Relaxed surfaces of Li2PbSiO4 (P3121)

Miller indices refer to the conventional cell with roughly a = 5.1 Å, c = 12.7 Å. A slab's termination, or an adsorbate's site, needn't be the most stable one. Unless it was free, the lattice is the bulk crystal's, which may come from another functional.

A (10-10) slab with H2O added as an adsorbate (2 H, 24 Li, 49 O, 12 Pb and 12 Si atoms), relaxed in r2SCAN with the first 28 atoms held:
99
Lattice="10.1294 0 0 0 12.5547 0 0 0 23.877" pbc="T T F"
Pb 3.776 4.291 6.232
Pb 8.839 4.291 6.231
O 1.471 4.947 6.573
O 6.535 4.946 6.573
Li 1.912 9.438 6.725
Li 6.973 9.437 6.723
O 1.516 7.711 6.794
O 6.58 7.71 6.794
O 2.852 2.36 7.218
O 7.918 2.361 7.219
Li 1.258 3.233 7.362
Li 6.323 3.234 7.364
Si 1.849 6.266 7.458
Si 6.914 6.266 7.458
O 8.528 6.05 7.709
O 3.463 6.051 7.709
O 1.201 10.492 7.997
O 6.268 10.493 7.997
Li 4.726 11.545 8.236
Li 9.788 11.544 8.232
O 4.807 3.468 8.409
O 9.874 3.466 8.41
Pb 4.82 8.24 8.392
Pb 9.885 8.241 8.388
Si 3.805 2.166 8.524
Si 8.87 2.166 8.525
O 4.701 0.807 8.634
O 9.763 0.804 8.634
O 1.057 6.326 8.911
O 6.115 6.309 8.904
Li 4.43 5.234 9.077
Li 9.513 5.215 9.08
O 3.506 10.475 9.407
O 8.576 10.475 9.424
Si 1.864 10.473 9.495
Si 6.936 10.465 9.501
Li 1.283 1.133 9.793
Li 6.345 1.071 9.776
O 7.967 2.14 9.908
O 2.911 2.175 9.91
O 1.219 9.126 10.21
O 6.305 9.115 10.233
Li 6.962 7.274 10.322
Li 1.885 7.311 10.381
O 1.45 11.796 10.388
O 6.513 11.774 10.407
Pb 6.522 4.124 10.516
Pb 1.527 4.231 10.628
Pb 4.011 0.042 10.851
Pb 9.079 0.048 10.858
Li 4.418 9.484 10.923
O 4.059 4.939 10.989
O 9.041 4.957 10.992
O 3.795 7.616 11.013
Li 9.46 9.448 10.954
O 8.766 7.625 11.053
O 0.375 2.034 11.507
O 5.452 2.014 11.508
Li 8.889 3.107 11.593
Li 3.826 3.108 11.672
Si 4.412 6.313 11.833
Si 9.434 6.318 11.816
O 6.069 6.337 11.928
O 0.934 6.353 11.934
Li 6.957 11.43 12.349
Li 1.923 11.546 12.287
O 3.631 10.447 12.449
O 8.684 10.269 12.568
O 2.132 3.445 12.813
O 7.27 3.357 12.758
Si 6.374 1.997 12.879
Si 1.269 2.057 12.892
Pb 7.22 8.29 12.907
Pb 2.299 8.488 12.889
O 7.356 0.679 13.008
O 2.304 0.774 13.004
Li 7.285 5.166 13.167
O 3.721 6.358 13.293
O 8.748 6.378 13.319
Li 2.103 5.329 13.539
O 0.936 10.8 13.676
O 5.963 10.65 13.764
Si 9.482 10.542 13.947
Li 3.847 0.964 13.984
Si 4.334 10.451 13.952
Li 8.858 0.928 14.093
O 0.321 1.809 14.195
O 5.422 1.826 14.189
Li 10.055 7.085 14.482
O 3.893 9.034 14.603
O 9.336 9.054 14.798
O 3.95 11.805 14.809
Li 3.5 7.199 14.942
O 9.005 11.747 14.901
O 1.62 6.524 15.096
Pb 6.289 12.421 15.182
Pb 1.381 12.495 15.155
H 9.249 9.226 15.74
H 1.489 6.137 15.965

A (10-10) slab with H2O added as an adsorbate (2 H, 24 Li, 49 O, 12 Pb and 12 Si atoms), relaxed in r2SCAN with the first 28 atoms held:
99
Lattice="10.1294 0 0 0 12.5547 0 0 0 23.877" pbc="T T F"
Pb 3.776 4.291 6.232
Pb 8.839 4.291 6.231
O 1.471 4.947 6.573
O 6.535 4.946 6.573
Li 1.912 9.438 6.725
Li 6.973 9.437 6.723
O 1.516 7.711 6.794
O 6.58 7.71 6.794
O 2.852 2.36 7.218
O 7.918 2.361 7.219
Li 1.258 3.233 7.362
Li 6.323 3.234 7.364
Si 1.849 6.266 7.458
Si 6.914 6.266 7.458
O 8.528 6.05 7.709
O 3.463 6.051 7.709
O 1.201 10.492 7.997
O 6.268 10.493 7.997
Li 4.726 11.545 8.236
Li 9.788 11.544 8.232
O 4.807 3.468 8.409
O 9.874 3.466 8.41
Pb 4.82 8.24 8.392
Pb 9.885 8.241 8.388
Si 3.805 2.166 8.524
Si 8.87 2.166 8.525
O 4.701 0.807 8.634
O 9.763 0.804 8.634
O 1.059 6.326 8.915
O 6.128 6.325 8.914
Li 4.441 5.219 9.087
Li 9.499 5.233 9.08
O 3.497 10.458 9.418
O 8.568 10.476 9.42
Si 1.857 10.459 9.502
Si 6.925 10.467 9.501
Li 1.279 1.096 9.784
Li 6.343 1.118 9.785
O 2.903 2.163 9.905
O 7.969 2.162 9.905
O 1.208 9.115 10.223
O 6.285 9.12 10.221
Li 6.935 7.302 10.429
O 1.427 11.78 10.39
O 6.505 11.787 10.394
Pb 1.482 4.162 10.523
Li 1.855 7.29 10.462
Pb 6.599 4.215 10.584
Pb 9.078 0.011 10.843
Pb 4.021 0.037 10.859
O 9.032 4.946 10.972
O 3.943 4.974 10.982
Li 9.459 9.433 10.959
Li 4.4 9.453 10.958
O 3.723 7.641 11.181
O 8.799 7.606 11.186
O 0.389 2.006 11.476
O 5.409 2.002 11.535
Li 3.813 3.1 11.579
Li 8.899 3.072 11.58
Si 9.426 6.247 11.904
Si 4.379 6.292 11.863
O 6.017 6.295 11.931
O 0.939 6.256 11.997
Li 1.909 11.525 12.289
Li 6.956 11.464 12.309
O 3.6 10.416 12.484
O 8.651 10.393 12.468
O 7.306 3.326 12.72
O 2.173 3.381 12.758
Si 1.284 2.016 12.86
Si 6.333 2.031 12.894
O 2.298 0.725 13.002
Pb 7.354 8.433 13.015
Pb 2.259 8.545 13.032
O 7.25 0.671 13.071
Li 2.154 5.205 13.143
Li 7.162 5.097 13.445
O 3.752 6.209 13.39
O 8.75 6.204 13.397
O 6.015 10.635 13.709
O 0.935 10.688 13.65
Si 9.45 10.449 13.914
Si 4.396 10.469 13.938
Li 8.853 0.933 13.999
Li 3.835 1.01 14.035
O 0.314 1.813 14.155
O 5.403 1.998 14.239
H 4.853 5.139 14.195
O 4.015 9.036 14.613
O 9.155 8.996 14.577
O 5.626 4.842 14.736
Li 9.472 7.248 14.683
Li 4.468 7.298 14.704
H 5.532 3.866 14.775
O 4.045 11.824 14.786
O 9.067 11.769 14.798
Pb 1.256 12.451 15.136
Pb 6.354 12.424 15.162

A (10-10) slab with H2O added as an adsorbate (2 H, 24 Li, 49 O, 12 Pb and 12 Si atoms), relaxed in r2SCAN with the first 28 atoms held:
99
Lattice="10.1294 0 0 0 12.5547 0 0 0 23.877" pbc="T T F"
Pb 3.776 4.291 6.232
Pb 8.839 4.291 6.231
O 1.471 4.947 6.573
O 6.535 4.946 6.573
Li 1.912 9.438 6.725
Li 6.973 9.437 6.723
O 1.516 7.711 6.794
O 6.58 7.71 6.794
O 2.852 2.36 7.218
O 7.918 2.361 7.219
Li 1.258 3.233 7.362
Li 6.323 3.234 7.364
Si 1.849 6.266 7.458
Si 6.914 6.266 7.458
O 8.528 6.05 7.709
O 3.463 6.051 7.709
O 1.201 10.492 7.997
O 6.268 10.493 7.997
Li 4.726 11.545 8.236
Li 9.788 11.544 8.232
O 4.807 3.468 8.409
O 9.874 3.466 8.41
Pb 4.82 8.24 8.392
Pb 9.885 8.241 8.388
Si 3.805 2.166 8.524
Si 8.87 2.166 8.525
O 4.701 0.807 8.634
O 9.763 0.804 8.634
O 1.062 6.327 8.914
O 6.124 6.325 8.915
Li 4.435 5.234 9.08
Li 9.508 5.218 9.086
O 3.502 10.476 9.418
O 8.562 10.457 9.42
Si 1.858 10.466 9.501
Si 6.922 10.458 9.502
Li 1.278 1.117 9.786
Li 6.345 1.096 9.786
O 2.904 2.163 9.904
O 7.968 2.164 9.906
O 1.219 9.119 10.22
O 6.272 9.114 10.222
Li 1.867 7.3 10.43
O 1.438 11.786 10.394
O 6.49 11.778 10.391
Pb 6.549 4.163 10.525
Li 6.918 7.289 10.464
Pb 1.539 4.212 10.584
Pb 4.014 0.009 10.844
Pb 9.088 0.036 10.861
O 3.966 4.945 10.972
O 9.002 4.973 10.98
Li 4.394 9.432 10.961
Li 9.464 9.452 10.957
O 3.732 7.605 11.184
O 8.784 7.641 11.188
O 0.347 2.002 11.534
O 5.457 2.001 11.475
Li 3.839 3.069 11.581
Li 8.88 3.1 11.583
Si 4.359 6.247 11.903
O 0.948 6.292 11.933
Si 9.44 6.288 11.865
O 6.001 6.257 11.997
Li 1.889 11.463 12.308
Li 6.975 11.526 12.291
O 3.583 10.393 12.466
O 8.666 10.416 12.483
O 2.248 3.322 12.717
O 7.235 3.383 12.757
Si 1.268 2.031 12.896
Si 6.351 2.015 12.86
O 7.37 0.727 13.004
Pb 2.286 8.434 13.017
Pb 7.327 8.544 13.034
O 2.181 0.669 13.074
Li 7.213 5.205 13.147
Li 2.094 5.093 13.447
O 3.683 6.204 13.396
O 8.812 6.203 13.392
O 5.995 10.692 13.648
O 0.951 10.633 13.711
Si 4.383 10.449 13.912
Si 9.461 10.469 13.939
Li 3.79 0.931 13.997
Li 8.904 1.011 14.043
O 5.38 1.809 14.153
O 0.338 2.007 14.237
H 9.917 5.129 14.198
O 4.09 8.995 14.573
O 9.081 9.032 14.609
O 0.563 4.831 14.733
Li 4.409 7.249 14.68
Li 9.53 7.293 14.706
H 0.469 3.854 14.776
O 3.994 11.766 14.799
O 9.109 11.821 14.787
Pb 6.323 12.447 15.137
Pb 1.3 12.416 15.162

A (10-10) slab with H2O added as an adsorbate (2 H, 24 Li, 49 O, 12 Pb and 12 Si atoms), relaxed in r2SCAN with the first 28 atoms held:
99
Lattice="10.1294 0 0 0 12.5547 0 0 0 23.877" pbc="T T F"
Pb 3.776 4.291 6.232
Pb 8.839 4.291 6.231
O 1.471 4.947 6.573
O 6.535 4.946 6.573
Li 1.912 9.438 6.725
Li 6.973 9.437 6.723
O 1.516 7.711 6.794
O 6.58 7.71 6.794
O 2.852 2.36 7.218
O 7.918 2.361 7.219
Li 1.258 3.233 7.362
Li 6.323 3.234 7.364
Si 1.849 6.266 7.458
Si 6.914 6.266 7.458
O 8.528 6.05 7.709
O 3.463 6.051 7.709
O 1.201 10.492 7.997
O 6.268 10.493 7.997
Li 4.726 11.545 8.236
Li 9.788 11.544 8.232
O 4.807 3.468 8.409
O 9.874 3.466 8.41
Pb 4.82 8.24 8.392
Pb 9.885 8.241 8.388
Si 3.805 2.166 8.524
Si 8.87 2.166 8.525
O 4.701 0.807 8.634
O 9.763 0.804 8.634
O 1.058 6.326 8.911
O 6.116 6.309 8.905
Li 4.432 5.234 9.078
Li 9.515 5.214 9.08
O 3.507 10.47 9.403
O 8.576 10.468 9.421
Si 1.866 10.473 9.494
Si 6.937 10.463 9.5
Li 1.281 1.135 9.793
Li 6.344 1.067 9.778
O 7.967 2.14 9.909
O 2.913 2.174 9.912
O 1.217 9.127 10.211
O 6.302 9.115 10.234
Li 6.96 7.275 10.323
Li 1.883 7.311 10.379
O 1.456 11.798 10.386
O 6.52 11.774 10.407
Pb 6.527 4.121 10.521
Pb 1.531 4.232 10.633
Pb 4.003 0.044 10.853
Pb 9.078 0.051 10.861
Li 4.411 9.486 10.924
O 4.054 4.941 10.989
O 9.037 4.958 10.99
O 3.787 7.618 11.019
Li 9.455 9.447 10.958
O 8.76 7.626 11.057
O 0.381 2.029 11.512
O 5.456 2.011 11.518
Li 8.898 3.108 11.597
Li 3.831 3.106 11.67
Si 4.407 6.313 11.835
Si 9.43 6.317 11.816
O 6.064 6.338 11.931
O 0.93 6.352 11.934
Li 6.954 11.43 12.343
Li 1.909 11.545 12.285
O 3.608 10.446 12.445
O 8.673 10.265 12.569
O 2.138 3.446 12.812
O 7.277 3.36 12.756
Si 6.39 1.995 12.882
Si 1.282 2.053 12.894
Pb 7.218 8.287 12.911
Pb 2.288 8.483 12.888
O 7.381 0.683 13.001
O 2.33 0.779 12.994
Li 7.28 5.167 13.174
O 3.714 6.356 13.294
O 8.744 6.375 13.319
Li 2.109 5.318 13.552
O 0.903 10.84 13.687
O 5.935 10.674 13.755
Si 4.308 10.458 13.95
Li 3.883 0.958 13.968
Si 9.453 10.551 13.958
Li 8.891 0.917 14.094
O 0.348 1.796 14.201
O 5.451 1.816 14.199
Li 10.057 7.076 14.477
O 3.887 9.033 14.596
O 9.344 9.055 14.797
O 3.895 11.799 14.808
Li 3.498 7.201 14.941
O 8.922 11.73 14.909
O 1.618 6.519 15.1
Pb 6.347 12.401 15.183
Pb 1.457 12.48 15.16
H 9.275 9.219 15.742
H 1.486 6.146 15.975

A (10-10) slab with NH3 added as an adsorbate (3 H, 24 Li, 1 N, 48 O, 12 Pb and 12 Si atoms), relaxed in r2SCAN with the first 28 atoms held:
100
Lattice="10.1294 0 0 0 12.5547 0 0 0 23.877" pbc="T T F"
Pb 3.776 4.291 6.232
Pb 8.839 4.291 6.231
O 1.471 4.947 6.573
O 6.535 4.946 6.573
Li 1.912 9.438 6.725
Li 6.973 9.437 6.723
O 1.516 7.711 6.794
O 6.58 7.71 6.794
O 2.852 2.36 7.218
O 7.918 2.361 7.219
Li 1.258 3.233 7.362
Li 6.323 3.234 7.364
Si 1.849 6.266 7.458
Si 6.914 6.266 7.458
O 8.528 6.05 7.709
O 3.463 6.051 7.709
O 1.201 10.492 7.997
O 6.268 10.493 7.997
Li 4.726 11.545 8.236
Li 9.788 11.544 8.232
O 4.807 3.468 8.409
O 9.874 3.466 8.41
Pb 4.82 8.24 8.392
Pb 9.885 8.241 8.388
Si 3.805 2.166 8.524
Si 8.87 2.166 8.525
O 4.701 0.807 8.634
O 9.763 0.804 8.634
O 1.059 6.318 8.914
O 6.125 6.319 8.914
Li 4.422 5.238 9.084
Li 9.481 5.235 9.093
O 3.508 10.467 9.412
O 8.576 10.466 9.412
Si 1.866 10.457 9.496
Si 6.935 10.46 9.498
Li 1.279 1.084 9.774
Li 6.341 1.079 9.783
O 2.897 2.158 9.901
O 7.961 2.159 9.902
O 1.225 9.109 10.205
O 6.295 9.113 10.218
Li 1.874 7.297 10.441
Li 6.956 7.288 10.438
O 1.45 11.776 10.396
O 6.515 11.779 10.391
Pb 1.458 4.148 10.524
Pb 6.518 4.138 10.514
Pb 3.998 0.022 10.858
Pb 9.082 0.023 10.854
Li 4.417 9.453 10.949
O 3.991 4.95 10.986
O 9.05 4.951 11.012
Li 9.497 9.445 10.958
O 3.764 7.623 11.147
O 8.84 7.619 11.147
O 0.371 2.015 11.488
O 5.425 2.024 11.496
Li 3.8 3.089 11.599
Li 8.867 3.091 11.618
Si 4.403 6.276 11.871
Si 9.476 6.283 11.884
O 0.986 6.273 11.975
O 6.041 6.279 11.966
Li 1.914 11.466 12.319
Li 6.973 11.514 12.294
O 3.628 10.399 12.481
O 8.681 10.421 12.473
O 2.179 3.368 12.751
O 7.221 3.39 12.765
Si 1.279 2.012 12.867
Si 6.324 2.032 12.88
O 2.274 0.704 12.998
O 7.32 0.727 13.007
Pb 7.354 8.517 13.011
Li 2.197 5.184 13.138
Li 7.283 5.219 13.077
Pb 2.378 8.428 13.054
O 3.717 6.26 13.362
O 8.813 6.261 13.388
O 0.943 10.69 13.707
O 6.04 10.685 13.681
Si 4.428 10.444 13.93
Si 9.458 10.479 13.936
Li 3.808 0.922 14.025
Li 8.863 0.955 14.016
O 0.321 1.835 14.172
O 5.373 1.86 14.192
Li 9.597 7.343 14.597
O 4.137 8.976 14.57
O 9.106 9.04 14.606
Li 4.641 7.198 14.684
O 4.037 11.761 14.815
O 9.068 11.803 14.812
H 5.484 4.911 15.242
Pb 6.335 12.448 15.153
Pb 1.253 12.452 15.156
N 5.783 5.766 15.708
H 6.797 5.778 15.657
H 5.563 5.643 16.69

A (10-10) slab with NH3 added as an adsorbate (3 H, 24 Li, 1 N, 48 O, 12 Pb and 12 Si atoms), relaxed in r2SCAN with the first 28 atoms held:
100
Lattice="10.1294 0 0 0 12.5547 0 0 0 23.877" pbc="T T F"
Pb 3.776 4.291 6.232
Pb 8.839 4.291 6.231
O 1.471 4.947 6.573
O 6.535 4.946 6.573
Li 1.912 9.438 6.725
Li 6.973 9.437 6.723
O 1.516 7.711 6.794
O 6.58 7.71 6.794
O 2.852 2.36 7.218
O 7.918 2.361 7.219
Li 1.258 3.233 7.362
Li 6.323 3.234 7.364
Si 1.849 6.266 7.458
Si 6.914 6.266 7.458
O 8.528 6.05 7.709
O 3.463 6.051 7.709
O 1.201 10.492 7.997
O 6.268 10.493 7.997
Li 4.726 11.545 8.236
Li 9.788 11.544 8.232
O 4.807 3.468 8.409
O 9.874 3.466 8.41
Pb 4.82 8.24 8.392
Pb 9.885 8.241 8.388
Si 3.805 2.166 8.524
Si 8.87 2.166 8.525
O 4.701 0.807 8.634
O 9.763 0.804 8.634
O 1.058 6.322 8.914
O 6.128 6.332 8.917
Li 4.441 5.227 9.077
Li 9.509 5.216 9.058
O 3.49 10.47 9.43
O 8.569 10.463 9.42
Si 1.847 10.453 9.503
Si 6.928 10.475 9.502
Li 1.274 1.082 9.77
Li 6.334 1.131 9.807
O 2.898 2.146 9.903
O 7.971 2.169 9.908
O 1.189 9.106 10.204
O 6.288 9.132 10.236
Li 1.878 7.309 10.446
O 1.429 11.773 10.399
O 6.508 11.802 10.384
Pb 1.505 4.124 10.499
Li 6.946 7.298 10.469
Pb 6.538 4.22 10.61
Pb 9.087 0.012 10.845
Pb 3.987 0.025 10.867
Li 4.337 9.458 10.95
O 9.1 4.903 10.953
O 3.974 4.957 10.982
Li 9.463 9.406 11.009
O 3.722 7.634 11.126
O 8.811 7.564 11.308
O 0.373 2.009 11.469
O 5.438 2.074 11.522
Li 8.86 3.028 11.526
Li 3.814 3.098 11.613
Si 9.52 6.208 11.833
Si 4.367 6.301 11.85
O 6.004 6.321 11.928
O 1.009 6.239 11.971
Li 1.849 11.421 12.322
Li 6.955 11.652 12.29
O 3.552 10.417 12.487
O 8.607 10.46 12.454
O 2.179 3.336 12.751
Si 1.255 1.993 12.863
Si 6.311 2.106 12.922
O 7.146 3.519 12.866
O 2.217 0.662 13.005
O 7.342 0.828 13.026
Pb 7.098 8.707 12.969
Pb 2.338 8.388 13.144
Li 2.232 5.15 13.173
O 8.898 5.913 13.411
O 3.725 6.269 13.358
Li 6.786 5.467 13.489
H 8.965 4.968 13.609
O 5.973 10.788 13.624
O 0.862 10.596 13.719
Si 9.366 10.424 13.931
Si 4.37 10.482 13.918
Li 3.744 0.94 14.037
Li 8.848 0.934 14.053
O 0.286 1.842 14.161
O 5.327 1.846 14.2
O 4.171 8.995 14.542
O 8.898 8.986 14.536
Li 4.769 7.195 14.645
O 3.979 11.773 14.838
O 9.018 11.759 14.818
Li 8.584 7.199 14.912
Pb 1.196 12.398 15.146
Pb 6.27 12.503 15.179
N 6.647 6.634 15.277
H 6.585 5.789 15.848
H 6.541 7.37 15.978

A (10-10) slab with NH3 added as an adsorbate (3 H, 24 Li, 1 N, 48 O, 12 Pb and 12 Si atoms), relaxed in r2SCAN with the first 28 atoms held:
100
Lattice="10.1294 0 0 0 12.5547 0 0 0 23.877" pbc="T T F"
Pb 3.776 4.291 6.232
Pb 8.839 4.291 6.231
O 1.471 4.947 6.573
O 6.535 4.946 6.573
Li 1.912 9.438 6.725
Li 6.973 9.437 6.723
O 1.516 7.711 6.794
O 6.58 7.71 6.794
O 2.852 2.36 7.218
O 7.918 2.361 7.219
Li 1.258 3.233 7.362
Li 6.323 3.234 7.364
Si 1.849 6.266 7.458
Si 6.914 6.266 7.458
O 8.528 6.05 7.709
O 3.463 6.051 7.709
O 1.201 10.492 7.997
O 6.268 10.493 7.997
Li 4.726 11.545 8.236
Li 9.788 11.544 8.232
O 4.807 3.468 8.409
O 9.874 3.466 8.41
Pb 4.82 8.24 8.392
Pb 9.885 8.241 8.388
Si 3.805 2.166 8.524
Si 8.87 2.166 8.525
O 4.701 0.807 8.634
O 9.763 0.804 8.634
O 1.058 6.319 8.914
O 6.124 6.318 8.914
Li 4.423 5.237 9.081
Li 9.484 5.236 9.094
O 3.506 10.466 9.414
O 8.575 10.469 9.415
Si 1.863 10.456 9.497
Si 6.933 10.46 9.498
Li 1.28 1.086 9.775
Li 6.344 1.076 9.778
O 2.897 2.158 9.901
O 7.961 2.16 9.902
O 1.221 9.107 10.203
O 6.294 9.111 10.215
Li 1.871 7.296 10.443
Li 6.954 7.285 10.44
O 1.444 11.773 10.397
O 6.51 11.778 10.392
Pb 1.464 4.148 10.523
Pb 6.518 4.135 10.515
Pb 4.001 0.02 10.86
Pb 9.088 0.017 10.853
Li 4.413 9.45 10.948
O 3.989 4.946 10.979
O 9.045 4.951 11.01
Li 9.495 9.441 10.96
O 3.761 7.62 11.141
O 8.838 7.618 11.149
O 0.372 2.013 11.486
O 5.424 2.022 11.5
Li 3.8 3.088 11.603
Li 8.867 3.092 11.615
Si 4.397 6.272 11.866
Si 9.472 6.28 11.885
O 0.982 6.269 11.979
O 6.034 6.277 11.969
Li 1.916 11.462 12.32
Li 6.976 11.519 12.294
O 3.631 10.395 12.481
O 8.685 10.424 12.472
O 2.179 3.367 12.748
O 7.217 3.391 12.771
Si 1.281 2.01 12.864
Si 6.32 2.034 12.887
O 2.277 0.702 12.996
O 7.315 0.727 13.019
Pb 7.352 8.518 13.017
Li 2.182 5.183 13.141
Li 7.272 5.225 13.072
Pb 2.382 8.425 13.061
O 3.707 6.253 13.355
O 8.808 6.258 13.39
O 0.947 10.688 13.712
O 6.048 10.681 13.677
Si 4.437 10.436 13.927
Si 9.461 10.48 13.935
Li 3.809 0.912 14.027
Li 8.865 0.956 14.014
O 0.324 1.833 14.17
O 5.366 1.866 14.197
Li 9.59 7.339 14.599
O 4.158 8.961 14.558
O 9.105 9.041 14.604
Li 4.657 7.176 14.668
O 4.043 11.75 14.815
O 9.07 11.804 14.812
H 5.488 4.857 15.133
Pb 6.339 12.446 15.155
Pb 1.252 12.452 15.158
N 5.8 5.694 15.623
H 6.814 5.69 15.576
H 5.581 5.538 16.602

A (10-10) slab (24 Li, 48 O, 12 Pb and 12 Si atoms), relaxed in r2SCAN with the first 28 atoms held:
96
Lattice="10.1294 0 0 0 12.5547 0 0 0 23.877" pbc="T T F"
Pb 3.776 4.291 6.232
Pb 8.839 4.291 6.231
O 1.471 4.947 6.573
O 6.535 4.946 6.573
Li 1.912 9.438 6.725
Li 6.973 9.437 6.723
O 1.516 7.711 6.794
O 6.58 7.71 6.794
O 2.852 2.36 7.218
O 7.918 2.361 7.219
Li 1.258 3.233 7.362
Li 6.323 3.234 7.364
Si 1.849 6.266 7.458
Si 6.914 6.266 7.458
O 8.528 6.05 7.709
O 3.463 6.051 7.709
O 1.201 10.492 7.997
O 6.268 10.493 7.997
Li 4.726 11.545 8.236
Li 9.788 11.544 8.232
O 4.807 3.468 8.409
O 9.874 3.466 8.41
Pb 4.82 8.24 8.392
Pb 9.885 8.241 8.388
Si 3.805 2.166 8.524
Si 8.87 2.166 8.525
O 4.701 0.807 8.634
O 9.763 0.804 8.634
O 1.059 6.322 8.913
O 6.124 6.322 8.914
Li 4.426 5.234 9.089
Li 9.489 5.233 9.089
O 3.509 10.465 9.409
O 8.574 10.463 9.411
Si 1.868 10.46 9.497
Si 6.933 10.459 9.497
Li 1.276 1.088 9.774
Li 6.341 1.086 9.775
O 2.897 2.16 9.901
O 7.961 2.16 9.902
O 1.23 9.113 10.218
O 6.294 9.113 10.219
Li 1.882 7.282 10.43
Li 6.946 7.283 10.435
O 1.448 11.78 10.389
O 6.513 11.78 10.389
Pb 1.467 4.149 10.527
Pb 6.532 4.145 10.529
Pb 4.004 0.03 10.859
Pb 9.071 0.028 10.859
O 3.988 4.954 10.998
O 9.056 4.953 10.998
Li 4.416 9.453 10.95
Li 9.479 9.451 10.951
O 3.762 7.622 11.156
O 8.829 7.621 11.155
O 0.368 2.02 11.48
O 5.432 2.024 11.482
Li 3.807 3.095 11.609
Li 8.874 3.095 11.613
Si 4.401 6.278 11.885
Si 9.468 6.279 11.885
O 0.98 6.28 11.975
O 6.041 6.278 11.98
Li 1.896 11.501 12.298
Li 6.96 11.501 12.299
O 3.599 10.415 12.467
O 8.662 10.415 12.469
O 2.168 3.375 12.749
O 7.236 3.374 12.751
Si 1.27 2.017 12.861
Si 6.335 2.018 12.864
O 2.268 0.713 12.987
O 7.33 0.712 12.989
Pb 2.289 8.494 12.991
Pb 7.354 8.499 12.998
Li 2.191 5.192 13.15
Li 7.259 5.191 13.151
O 8.799 6.249 13.384
O 3.727 6.252 13.383
O 0.935 10.683 13.677
O 6.001 10.679 13.679
Si 4.385 10.467 13.924
Si 9.451 10.469 13.926
Li 8.854 0.95 14.023
Li 3.79 0.952 14.023
O 0.313 1.831 14.165
O 5.378 1.833 14.167
O 4.045 9.025 14.59
O 9.111 9.026 14.592
Li 4.442 7.299 14.659
Li 9.511 7.299 14.659
O 4.007 11.791 14.804
O 9.07 11.791 14.808
Pb 1.246 12.45 15.149
Pb 6.309 12.449 15.151
